Relaxed structures: I4/mmm Sr2TiO4(001) on I4/mmm K2HgO2(001)

5 cells of Sr2TiO4(001) on 5 of K2HgO2(001), with [210] along [2-10]; the film is strained by −0.7% and −0.7% in the plane and +0.6% along its normal. The learned potential PET-MAD placed the film on the substrate, for up to three pairs of terminations. DFT then relaxed up to 6 Å on each side of the interface, with the rest of the substrate held and the rest of the film rigid, and the same atoms of each slab alone.

The interface (15 Hg, 30 K, 90 O, 30 Sr and 15 Ti atoms), relaxed in r2SCAN+rVV10:
180
Lattice="3.856 7.7119 0 -7.7119 3.856 0 0 0 51.2" pbc="T T F"
K -1.921 1.931 6.729
K -5.777 5.787 6.729
K -1.921 5.787 6.729
K 1.935 5.787 6.729
K -1.921 9.643 6.729
O -7.704 3.859 7.15
O -3.848 3.859 7.15
O 0.008 3.859 7.15
O -3.848 7.715 7.15
O 0.008 7.715 7.15
Hg -7.708 3.859 9.125
Hg -3.852 3.859 9.125
Hg 0.004 3.859 9.125
Hg -3.852 7.715 9.125
Hg 0.004 7.715 9.125
O -3.861 3.855 11.095
O -0.005 3.855 11.095
O -3.861 7.711 11.095
O -0.005 7.711 11.095
O 3.851 7.711 11.095
K -1.928 1.928 11.481
K -5.784 5.784 11.481
K -1.928 5.784 11.481
K 1.928 5.784 11.481
K -1.928 9.64 11.481
K 0 0 13.72
K -3.856 3.856 13.72
K 0 3.856 13.72
K -3.856 7.712 13.72
K 0 7.712 13.72
O -1.928 1.928 14.111
O -5.784 5.784 14.111
O -1.928 5.784 14.111
O 1.928 5.784 14.111
O -1.928 9.64 14.111
Hg -1.928 1.928 16.098
Hg -5.784 5.784 16.098
Hg -1.928 5.784 16.098
Hg 1.928 5.784 16.098
Hg -1.928 9.64 16.098
O -1.928 1.928 18.084
O -5.784 5.784 18.084
O -1.928 5.784 18.084
O 1.928 5.784 18.084
O -1.928 9.64 18.084
K 0 0 18.475
K -3.856 3.856 18.475
K 0 3.856 18.475
K -3.856 7.712 18.475
K 0 7.712 18.475
K -1.928 1.928 20.714
K -5.784 5.784 20.714
K -1.928 5.784 20.714
K 1.928 5.784 20.714
K -1.928 9.64 20.714
O -3.857 7.714 21.01
O -3.859 3.86 21.104
O -0.004 7.708 21.082
O 0.006 3.867 21.181
O -3.849 11.558 21.154
Hg -3.844 7.709 22.986
Hg -3.896 3.898 23.072
Hg 0.051 3.914 23.146
Hg -0.062 7.701 23.05
Hg -3.837 11.482 23.121
O -3.85 7.699 24.936
O -3.9 3.897 25.044
O -0.056 7.713 25.018
O 0.045 3.907 25.132
O -3.857 11.485 25.102
K -1.868 1.898 25.159
K -1.987 5.669 25.383
K -5.905 5.824 25.38
K 1.89 5.876 25.417
K -1.839 9.654 25.38
O 0.424 1.639 27.956
Sr 0.676 4.232 28.032
O -1.924 4.716 27.962
O 1.215 6.989 27.963
O -4.27 7.773 27.972
O -1.152 10.078 27.966
Sr -3.836 10.611 28.048
Sr -4.518 4.997 28.125
Sr -1.46 7.444 28.12
Sr -2.346 2.016 28.232
Ti -4.239 7.793 29.843
Ti 0.419 1.626 29.931
O -0.761 3.159 29.923
O -3.456 3.54 29.937
O -6.154 3.927 29.922
O 2.337 5.474 29.946
O -0.367 5.858 29.92
O -3.068 6.241 29.922
O -5.771 6.625 29.943
Ti 1.193 6.988 29.91
O 2.719 8.178 29.915
O 0.018 8.551 29.922
O -2.681 8.934 29.919
Ti -1.906 4.722 29.956
Ti -1.166 10.09 29.959
Sr -2.29 1.982 31.791
Sr 0.823 4.316 31.782
Sr -4.61 5.126 31.786
Sr -1.548 7.403 31.786
Sr -3.857 10.46 31.782
O 0.396 1.615 31.929
O -1.911 4.707 31.93
O 1.182 7.018 31.931
O -1.148 10.086 31.93
O -4.223 7.778 31.952
O -2.298 1.999 34.248
O 0.787 4.313 34.248
O -4.612 5.084 34.248
O -1.527 7.397 34.248
O -3.84 10.482 34.248
Sr 0.402 1.616 34.401
Sr -1.912 4.7 34.401
Sr 1.173 7.014 34.401
Sr -4.225 7.785 34.401
Sr -1.14 10.099 34.401
Ti -2.297 2.001 36.247
O -0.755 3.156 36.248
O -3.455 3.542 36.246
O -6.154 3.928 36.248
Ti 0.787 4.314 36.247
Ti -4.611 5.085 36.247
O 2.329 5.47 36.248
O -0.371 5.856 36.246
O -3.069 6.241 36.248
O -5.769 6.627 36.246
Ti -1.526 7.399 36.247
O 2.714 8.169 36.246
O 0.016 8.555 36.248
O -2.684 8.94 36.246
Ti -3.84 10.484 36.247
Sr 0.402 1.615 38.093
Sr -1.912 4.7 38.093
Sr 1.173 7.014 38.093
Sr -4.225 7.785 38.093
Sr -1.141 10.099 38.093
O -2.298 2.001 38.247
O 0.787 4.314 38.247
O -4.611 5.085 38.247
O -1.527 7.399 38.247
O -3.84 10.484 38.247
O 0.397 1.61 40.572
O -1.917 4.694 40.572
O 1.168 7.008 40.572
O -4.23 7.779 40.572
O -1.145 10.093 40.572
Sr -2.296 2.004 40.721
Sr 0.789 4.318 40.721
Sr -4.609 5.089 40.721
Sr -1.525 7.402 40.721
Sr -3.838 10.487 40.721
Ti 0.403 1.617 42.59
O -0.759 3.154 42.576
O -3.458 3.54 42.578
O -6.157 3.925 42.576
Ti -1.911 4.702 42.59
O 2.326 5.467 42.576
O -0.373 5.853 42.578
O -3.073 6.239 42.576
O -5.772 6.624 42.578
Ti 1.174 7.015 42.59
Ti -4.224 7.786 42.59
O 2.712 8.167 42.578
O 0.012 8.552 42.576
O -2.687 8.938 42.578
Ti -1.139 10.1 42.59
Sr -2.293 2.005 44.38
Sr 0.791 4.319 44.38
Sr -4.607 5.09 44.38
Sr -1.522 7.403 44.38
Sr -3.836 10.488 44.38
O 0.396 1.608 44.539
O -1.917 4.693 44.539
O 1.167 7.007 44.539
O -4.231 7.778 44.539
O -1.146 10.091 44.539

The strained slab of I4/mmm Sr2TiO4(001) alone (60 O, 30 Sr and 15 Ti atoms), relaxed in r2SCAN+rVV10:
105
Lattice="3.856 7.7119 0 -7.7119 3.856 0 0 0 30.24" pbc="T T F"
O 0.398 1.613 6.834
O -1.916 4.697 6.833
O 1.169 7.012 6.833
O -4.23 7.783 6.833
O -1.145 10.096 6.833
Sr -2.301 2.002 6.996
Sr 0.783 4.315 6.997
Sr -4.617 5.087 6.996
Sr -1.531 7.401 6.996
Sr -3.844 10.485 6.997
Ti 0.397 1.616 8.787
O -0.76 3.157 8.796
O -3.459 3.542 8.795
O -6.158 3.928 8.797
Ti -1.916 4.701 8.785
O 2.325 5.47 8.796
O -0.374 5.856 8.796
O -3.073 6.241 8.795
O -5.772 6.627 8.796
Ti 1.168 7.014 8.785
Ti -4.23 7.785 8.786
O 2.711 8.169 8.796
O 0.012 8.555 8.795
O -2.687 8.94 8.796
Ti -1.145 10.099 8.785
Sr -2.302 2.001 10.658
Sr 0.782 4.314 10.658
Sr -4.614 5.085 10.658
Sr -1.53 7.398 10.658
Sr -3.844 10.483 10.658
O 0.397 1.614 10.802
O -1.917 4.699 10.802
O 1.168 7.012 10.802
O -4.229 7.784 10.802
O -1.145 10.097 10.802
O -2.301 2 13.121
O 0.783 4.313 13.121
O -4.615 5.084 13.121
O -1.53 7.398 13.121
O -3.844 10.483 13.121
Sr 0.399 1.616 13.274
Sr -1.915 4.701 13.274
Sr 1.17 7.015 13.274
Sr -4.228 7.786 13.274
Sr -1.144 10.099 13.274
Ti -2.301 2.001 15.12
O -0.759 3.157 15.121
O -3.459 3.543 15.12
O -6.157 3.928 15.121
Ti 0.784 4.315 15.12
Ti -4.614 5.086 15.12
O 2.326 5.47 15.121
O -0.374 5.856 15.12
O -3.072 6.242 15.121
O -5.772 6.627 15.12
Ti -1.53 7.399 15.12
O 2.711 8.17 15.12
O 0.013 8.555 15.121
O -2.687 8.941 15.12
Ti -3.843 10.484 15.12
Sr 0.399 1.616 16.966
Sr -1.915 4.701 16.966
Sr 1.17 7.014 16.966
Sr -4.229 7.786 16.966
Sr -1.144 10.099 16.966
O -2.301 2.001 17.12
O 0.784 4.315 17.12
O -4.615 5.086 17.12
O -1.53 7.399 17.12
O -3.844 10.484 17.12
O 0.394 1.61 19.445
O -1.92 4.695 19.445
O 1.165 7.009 19.445
O -4.234 7.78 19.445
O -1.149 10.093 19.445
Sr -2.299 2.005 19.594
Sr 0.786 4.318 19.594
Sr -4.612 5.09 19.594
Sr -1.528 7.403 19.594
Sr -3.841 10.488 19.594
O -0.762 3.154 21.45
O -6.161 3.926 21.45
O 2.322 5.468 21.45
O -3.076 6.239 21.45
O 0.009 8.553 21.45
Ti 0.4 1.617 21.464
O -3.461 3.54 21.451
Ti -1.914 4.702 21.464
O -0.377 5.854 21.451
O -5.775 6.625 21.451
Ti 1.171 7.016 21.464
Ti -4.228 7.787 21.464
O 2.708 8.167 21.451
O -2.69 8.938 21.451
Ti -1.143 10.1 21.464
Sr -2.297 2.006 23.254
Sr 0.788 4.319 23.254
Sr -4.61 5.09 23.254
Sr -1.526 7.404 23.254
Sr -3.839 10.489 23.254
O 0.393 1.609 23.413
O -1.921 4.694 23.413
O 1.164 7.007 23.413
O -4.234 7.778 23.413
O -1.15 10.092 23.413
